Relaxed surfaces of NiCu3 (Cmmm)

Miller indices refer to the conventional cell with roughly a = 2.6 Å, b = 4.1 Å, c = 8.2 Å. A slab's termination, or an adsorbate's site, needn't be the most stable one. Unless it was free, the lattice is the bulk crystal's, which may come from another functional.

A (001) slab with CO added as an adsorbate (1 C, 42 Cu, 14 Ni and 1 O atoms), relaxed in r2SCAN with the first 28 atoms held:
58
Lattice="-4.4371 4.459 0 -6.3299 -2.2295 0 0 0 28.488" pbc="T T F"
Cu -7.327 0 5.843
Cu -4.885 0 5.843
Cu -2.442 0 5.843
Cu 0 0 5.843
Cu -8.325 2.229 5.843
Cu -5.882 2.229 5.843
Cu -3.44 2.229 5.843
Cu -5.607 -1.115 7.903
Cu -3.165 -1.115 7.903
Cu -9.047 1.115 7.903
Cu -6.605 1.115 7.903
Cu -4.162 1.115 7.903
Cu -1.72 1.115 7.903
Cu -5.16 3.344 7.903
Ni -7.327 0 9.927
Ni -4.885 0 9.927
Ni -2.442 0 9.927
Ni 0 0 9.927
Ni -8.325 2.229 9.927
Ni -5.882 2.229 9.927
Ni -3.44 2.229 9.927
Cu -5.607 -1.115 11.954
Cu -3.165 -1.115 11.954
Cu -9.047 1.115 11.954
Cu -6.605 1.115 11.954
Cu -4.162 1.115 11.954
Cu -1.72 1.115 11.954
Cu -5.16 3.344 11.954
Cu -6.915 -0.266 14.024
Cu -4.473 -0.266 14.027
Cu -2.029 -0.266 14.023
Cu -10.356 1.963 14.028
Cu -7.913 1.964 14.021
Cu -5.469 1.963 14.024
Cu -3.029 1.963 14.019
Cu -5.601 -1.116 16.101
Cu -9.042 1.114 16.088
Cu -6.602 1.112 16.093
Cu -4.154 1.105 16.098
Cu -1.713 1.115 16.093
Cu -7.592 3.341 16.093
Cu -5.148 3.34 16.103
Ni -6.922 -0.258 18.128
Ni -4.501 -0.276 18.135
Ni -2.044 -0.258 18.104
Ni -10.359 1.998 18.137
Ni -7.923 1.969 18.111
Ni -5.479 1.962 18.104
Ni -3.037 1.981 18.098
Cu -3.15 -1.105 20.095
Cu -9.035 1.091 20.09
Cu -6.598 1.143 20.098
Cu -4.147 1.138 20.091
Cu -1.736 1.095 20.094
Cu -5.168 3.326 20.094
Cu -5.61 -1.113 20.21
C -5.624 -1.091 22.036
O -5.631 -1.078 23.175

A (001) slab (42 Cu and 14 Ni atoms), relaxed in r2SCAN with the first 28 atoms held:
56
Lattice="-4.4371 4.459 0 -6.3299 -2.2295 0 0 0 28.488" pbc="T T F"
Cu -5.607 -1.115 5.842
Cu -3.165 -1.115 5.842
Cu -9.047 1.115 5.842
Cu -6.605 1.115 5.842
Cu -4.162 1.115 5.842
Cu -1.72 1.115 5.842
Cu -5.16 3.344 5.842
Ni -7.327 0 7.847
Ni -4.885 0 7.847
Ni -2.442 0 7.847
Ni 0 0 7.847
Ni -8.325 2.229 7.847
Ni -5.882 2.229 7.847
Ni -3.44 2.229 7.847
Cu -5.607 -1.115 9.874
Cu -3.165 -1.115 9.874
Cu -9.047 1.115 9.874
Cu -6.605 1.115 9.874
Cu -4.162 1.115 9.874
Cu -1.72 1.115 9.874
Cu -5.16 3.344 9.874
Cu -7.327 0 11.954
Cu -4.885 0 11.954
Cu -2.442 0 11.954
Cu 0 0 11.954
Cu -8.325 2.229 11.954
Cu -5.882 2.229 11.954
Cu -3.44 2.229 11.954
Cu -5.201 -1.377 14.023
Cu -8.641 0.852 14.023
Cu -6.199 0.852 14.023
Cu -3.756 0.852 14.023
Cu -1.314 0.852 14.023
Cu -7.196 3.082 14.023
Cu -4.754 3.082 14.023
Ni -7.311 -0.011 16.04
Ni -4.868 -0.011 16.04
Ni -2.426 -0.011 16.04
Ni -10.75 2.218 16.04
Ni -8.308 2.218 16.04
Ni -5.865 2.218 16.04
Ni -3.423 2.218 16.04
Cu -5.198 -1.379 18.057
Cu -8.638 0.85 18.057
Cu -6.195 0.85 18.056
Cu -3.753 0.851 18.056
Cu -1.311 0.851 18.057
Cu -7.193 3.08 18.057
Cu -4.751 3.08 18.056
Cu -7.335 0.007 20.097
Cu -4.893 0.007 20.097
Cu -2.45 0.007 20.098
Cu -0.008 0.006 20.098
Cu -8.333 2.236 20.098
Cu -5.891 2.236 20.097
Cu -3.448 2.236 20.097

A (001) slab with H added as an adsorbate (42 Cu, 1 H and 14 Ni atoms), relaxed in r2SCAN with the first 28 atoms held:
57
Lattice="-4.4371 4.459 0 -6.3299 -2.2295 0 0 0 28.488" pbc="T T F"
Cu -7.327 0 5.843
Cu -4.885 0 5.843
Cu -2.442 0 5.843
Cu 0 0 5.843
Cu -8.325 2.229 5.843
Cu -5.882 2.229 5.843
Cu -3.44 2.229 5.843
Cu -5.607 -1.115 7.903
Cu -3.165 -1.115 7.903
Cu -9.047 1.115 7.903
Cu -6.605 1.115 7.903
Cu -4.162 1.115 7.903
Cu -1.72 1.115 7.903
Cu -5.16 3.344 7.903
Ni -7.327 0 9.927
Ni -4.885 0 9.927
Ni -2.442 0 9.927
Ni 0 0 9.927
Ni -8.325 2.229 9.927
Ni -5.882 2.229 9.927
Ni -3.44 2.229 9.927
Cu -5.607 -1.115 11.954
Cu -3.165 -1.115 11.954
Cu -9.047 1.115 11.954
Cu -6.605 1.115 11.954
Cu -4.162 1.115 11.954
Cu -1.72 1.115 11.954
Cu -5.16 3.344 11.954
Cu -7.734 0.263 14.023
Cu -5.293 0.263 14.022
Cu -2.85 0.264 14.021
Cu -0.406 0.262 14.024
Cu -8.73 2.493 14.024
Cu -6.29 2.493 14.022
Cu -3.846 2.492 14.022
Cu -5.629 -1.105 16.091
Cu -3.182 -1.098 16.1
Cu -9.067 1.123 16.088
Cu -6.62 1.134 16.09
Cu -4.178 1.123 16.088
Cu -1.739 1.118 16.092
Cu -5.183 3.353 16.101
Ni -7.769 0.284 18.084
Ni -5.328 0.285 18.102
Ni -2.878 0.307 18.124
Ni -0.436 0.283 18.124
Ni -8.775 2.511 18.097
Ni -6.348 2.506 18.133
Ni -3.889 2.517 18.098
Cu -6.466 -0.555 20.083
Cu -1.599 -0.552 20.099
Cu -4.03 -0.536 20.081
Cu -9.929 1.676 20.135
Cu -7.494 1.671 20.134
Cu -5.05 1.672 20.083
Cu -2.59 1.688 20.132
H -8.722 0.896 21.073

A (001) slab with CH3 added as an adsorbate (1 C, 42 Cu, 3 H and 14 Ni atoms), relaxed in r2SCAN with the first 28 atoms held:
60
Lattice="-4.4371 4.459 0 -6.3299 -2.2295 0 0 0 28.488" pbc="T T F"
Cu -7.327 0 5.843
Cu -4.885 0 5.843
Cu -2.442 0 5.843
Cu 0 0 5.843
Cu -8.325 2.229 5.843
Cu -5.882 2.229 5.843
Cu -3.44 2.229 5.843
Cu -5.607 -1.115 7.903
Cu -3.165 -1.115 7.903
Cu -9.047 1.115 7.903
Cu -6.605 1.115 7.903
Cu -4.162 1.115 7.903
Cu -1.72 1.115 7.903
Cu -5.16 3.344 7.903
Ni -7.327 0 9.927
Ni -4.885 0 9.927
Ni -2.442 0 9.927
Ni 0 0 9.927
Ni -8.325 2.229 9.927
Ni -5.882 2.229 9.927
Ni -3.44 2.229 9.927
Cu -5.607 -1.115 11.954
Cu -3.165 -1.115 11.954
Cu -9.047 1.115 11.954
Cu -6.605 1.115 11.954
Cu -4.162 1.115 11.954
Cu -1.72 1.115 11.954
Cu -5.16 3.344 11.954
Cu -7.737 0.265 14.021
Cu -5.295 0.266 14.026
Cu -2.856 0.266 14.02
Cu -0.41 0.266 14.022
Cu -8.734 2.493 14.027
Cu -6.291 2.496 14.023
Cu -3.85 2.495 14.03
Cu -5.608 -1.119 16.091
Cu -9.043 1.109 16.106
Cu -6.603 1.114 16.085
Cu -4.159 1.112 16.097
Cu -1.722 1.116 16.082
Cu -7.601 3.338 16.083
Cu -5.148 3.347 16.097
Ni -6.918 -0.254 18.096
Ni -4.48 -0.269 18.098
Ni -2.025 -0.271 18.076
Ni -5.481 1.946 18.102
Ni -3.064 1.944 18.134
Ni -10.335 2.004 18.126
Ni -7.893 1.955 18.116
Cu -7.554 3.329 20.05
Cu -9.031 1.104 20.084
Cu -1.732 1.088 20.058
Cu -5.128 3.362 20.062
Cu -5.589 -1.112 20.164
Cu -6.592 1.094 20.162
Cu -4.172 1.097 20.169
C -5.457 0.362 21.84
H -5.484 -0.663 22.239
H -4.539 0.813 22.246
H -6.292 0.895 22.312

A (001) slab with CH3 added as an adsorbate (1 C, 42 Cu, 3 H and 14 Ni atoms), relaxed in r2SCAN with the first 28 atoms held:
60
Lattice="-4.4371 4.459 0 -6.3299 -2.2295 0 0 0 28.488" pbc="T T F"
Cu -5.607 -1.115 5.842
Cu -3.165 -1.115 5.842
Cu -9.047 1.115 5.842
Cu -6.605 1.115 5.842
Cu -4.162 1.115 5.842
Cu -1.72 1.115 5.842
Cu -5.16 3.344 5.842
Ni -7.327 0 7.847
Ni -4.885 0 7.847
Ni -2.442 0 7.847
Ni 0 0 7.847
Ni -8.325 2.229 7.847
Ni -5.882 2.229 7.847
Ni -3.44 2.229 7.847
Cu -5.607 -1.115 9.874
Cu -3.165 -1.115 9.874
Cu -9.047 1.115 9.874
Cu -6.605 1.115 9.874
Cu -4.162 1.115 9.874
Cu -1.72 1.115 9.874
Cu -5.16 3.344 9.874
Cu -7.327 0 11.954
Cu -4.885 0 11.954
Cu -2.442 0 11.954
Cu 0 0 11.954
Cu -8.325 2.229 11.954
Cu -5.882 2.229 11.954
Cu -3.44 2.229 11.954
Cu -6.031 -0.839 14.021
Cu -3.588 -0.838 14.02
Cu -9.475 1.388 14.02
Cu -7.03 1.393 14.024
Cu -4.586 1.388 14.019
Cu -2.141 1.389 14.016
Cu -5.585 3.615 14.023
Ni -8.165 0.54 16.032
Ni -5.718 0.546 16.031
Ni -3.272 0.548 16.035
Ni -0.837 0.537 16.03
Ni -9.161 2.768 16.023
Ni -4.277 2.762 16.042
Ni -6.717 2.774 16.051
Cu -6.03 -0.842 18.039
Cu -3.597 -0.842 18.036
Cu -9.477 1.403 18.046
Cu -7.033 1.368 18.056
Cu -4.597 1.363 18.065
Cu -2.133 1.409 18.051
Cu -5.565 3.638 18.06
Cu -2.48 -0.006 20.045
Cu -8.298 2.21 20.041
Cu -3.441 2.237 20.053
Cu -5.868 2.268 20.063
Cu -6.327 -2.212 20.156
Cu -7.321 -0.015 20.162
Cu -4.91 -0.014 20.154
C -6.185 -0.745 21.855
H -6.215 -1.769 22.254
H -5.266 -0.297 22.258
H -7.018 -0.209 22.328

A (001) slab with CH3 added as an adsorbate (1 C, 42 Cu, 3 H and 14 Ni atoms), relaxed in r2SCAN with the first 28 atoms held:
60
Lattice="-4.4371 4.459 0 -6.3299 -2.2295 0 0 0 28.488" pbc="T T F"
Cu -7.327 0 5.843
Cu -4.885 0 5.843
Cu -2.442 0 5.843
Cu 0 0 5.843
Cu -8.325 2.229 5.843
Cu -5.882 2.229 5.843
Cu -3.44 2.229 5.843
Cu -5.607 -1.115 7.903
Cu -3.165 -1.115 7.903
Cu -9.047 1.115 7.903
Cu -6.605 1.115 7.903
Cu -4.162 1.115 7.903
Cu -1.72 1.115 7.903
Cu -5.16 3.344 7.903
Ni -7.327 0 9.927
Ni -4.885 0 9.927
Ni -2.442 0 9.927
Ni 0 0 9.927
Ni -8.325 2.229 9.927
Ni -5.882 2.229 9.927
Ni -3.44 2.229 9.927
Cu -5.607 -1.115 11.954
Cu -3.165 -1.115 11.954
Cu -9.047 1.115 11.954
Cu -6.605 1.115 11.954
Cu -4.162 1.115 11.954
Cu -1.72 1.115 11.954
Cu -5.16 3.344 11.954
Cu -6.923 -0.262 14.025
Cu -4.479 -0.26 14.025
Cu -2.037 -0.264 14.023
Cu -10.361 1.966 14.022
Cu -7.92 1.969 14.021
Cu -5.477 1.968 14.026
Cu -3.038 1.964 14.025
Cu -5.621 -1.108 16.087
Cu -3.173 -1.103 16.089
Cu -9.058 1.118 16.086
Cu -6.618 1.121 16.086
Cu -4.179 1.124 16.109
Cu -1.739 1.119 16.091
Cu -5.167 3.357 16.095
Ni -2.87 0.248 18.128
Ni -7.756 0.287 18.105
Ni -5.325 0.251 18.112
Ni -0.416 0.299 18.115
Ni -8.751 2.503 18.08
Ni -6.309 2.498 18.093
Ni -3.843 2.523 18.115
Cu -6.61 1.12 20.067
Cu -1.756 1.146 20.077
Cu -4.185 1.17 20.074
Cu -5.231 3.361 20.063
Cu -5.633 -1.109 20.169
Cu -3.23 -1.111 20.155
Cu -9.078 1.161 20.155
C -8.93 2.613 21.85
H -8.961 1.589 22.25
H -5.329 -1.309 22.318
H -8.011 3.063 22.252

A (001) slab with CH3 added as an adsorbate (1 C, 42 Cu, 3 H and 14 Ni atoms), relaxed in r2SCAN with the first 28 atoms held:
60
Lattice="-4.4371 4.459 0 -6.3299 -2.2295 0 0 0 28.488" pbc="T T F"
Cu -7.327 0 5.843
Cu -4.885 0 5.843
Cu -2.442 0 5.843
Cu 0 0 5.843
Cu -8.325 2.229 5.843
Cu -5.882 2.229 5.843
Cu -3.44 2.229 5.843
Cu -5.607 -1.115 7.903
Cu -3.165 -1.115 7.903
Cu -9.047 1.115 7.903
Cu -6.605 1.115 7.903
Cu -4.162 1.115 7.903
Cu -1.72 1.115 7.903
Cu -5.16 3.344 7.903
Ni -7.327 0 9.927
Ni -4.885 0 9.927
Ni -2.442 0 9.927
Ni 0 0 9.927
Ni -8.325 2.229 9.927
Ni -5.882 2.229 9.927
Ni -3.44 2.229 9.927
Cu -5.607 -1.115 11.954
Cu -3.165 -1.115 11.954
Cu -9.047 1.115 11.954
Cu -6.605 1.115 11.954
Cu -4.162 1.115 11.954
Cu -1.72 1.115 11.954
Cu -5.16 3.344 11.954
Cu -7.722 0.254 14.025
Cu -5.28 0.255 14.019
Cu -2.837 0.254 14.025
Cu -0.395 0.252 14.028
Cu -8.716 2.487 14.025
Cu -6.274 2.485 14.03
Cu -3.835 2.485 14.023
Cu -5.58 -1.128 16.083
Cu -9.021 1.102 16.082
Cu -6.585 1.099 16.091
Cu -4.145 1.093 16.081
Cu -1.696 1.089 16.09
Cu -7.567 3.332 16.103
Cu -5.132 3.317 16.108
Ni -6.866 -0.3 18.09
Ni -4.423 -0.307 18.096
Ni -1.947 -0.283 18.135
Ni -10.295 1.947 18.096
Ni -7.878 1.939 18.115
Ni -5.442 1.892 18.12
Ni -2.99 1.934 18.072
Cu -8.193 0.541 20.042
Cu -5.721 0.525 20.15
Cu -3.246 0.556 20.056
Cu -4.288 2.74 20.055
Cu -9.15 2.777 20.15
Cu -6.713 2.769 20.082
Cu -0.806 0.546 20.157
C -5.854 -0.947 21.824
H -6.773 -1.398 22.228
H -5.827 0.078 22.222
H -5.018 -1.481 22.297

A (001) slab (42 Cu and 14 Ni atoms), relaxed in r2SCAN with the first 28 atoms held:
56
Lattice="-4.4371 4.459 0 -6.3299 -2.2295 0 0 0 28.488" pbc="T T F"
Cu -7.327 0 5.843
Cu -4.885 0 5.843
Cu -2.442 0 5.843
Cu 0 0 5.843
Cu -8.325 2.229 5.843
Cu -5.882 2.229 5.843
Cu -3.44 2.229 5.843
Cu -5.607 -1.115 7.903
Cu -3.165 -1.115 7.903
Cu -9.047 1.115 7.903
Cu -6.605 1.115 7.903
Cu -4.162 1.115 7.903
Cu -1.72 1.115 7.903
Cu -5.16 3.344 7.903
Ni -7.327 0 9.927
Ni -4.885 0 9.927
Ni -2.442 0 9.927
Ni 0 0 9.927
Ni -8.325 2.229 9.927
Ni -5.882 2.229 9.927
Ni -3.44 2.229 9.927
Cu -5.607 -1.115 11.954
Cu -3.165 -1.115 11.954
Cu -9.047 1.115 11.954
Cu -6.605 1.115 11.954
Cu -4.162 1.115 11.954
Cu -1.72 1.115 11.954
Cu -5.16 3.344 11.954
Cu -7.724 0.256 14.026
Cu -5.282 0.256 14.025
Cu -2.839 0.256 14.025
Cu -0.397 0.256 14.025
Cu -8.721 2.486 14.025
Cu -6.279 2.486 14.026
Cu -3.836 2.485 14.025
Cu -5.584 -1.131 16.089
Cu -9.023 1.098 16.09
Cu -6.581 1.098 16.091
Cu -4.139 1.098 16.09
Cu -1.697 1.097 16.091
Cu -7.578 3.327 16.091
Cu -5.136 3.327 16.092
Ni -6.867 -0.299 18.1
Ni -4.425 -0.299 18.1
Ni -1.983 -0.299 18.102
Ni -10.307 1.932 18.1
Ni -7.864 1.93 18.103
Ni -5.421 1.93 18.103
Ni -2.978 1.931 18.104
Cu -8.158 0.54 20.098
Cu -5.72 0.539 20.088
Cu -3.28 0.538 20.096
Cu -0.836 0.541 20.087
Cu -9.16 2.769 20.087
Cu -6.715 2.77 20.095
Cu -4.271 2.773 20.096
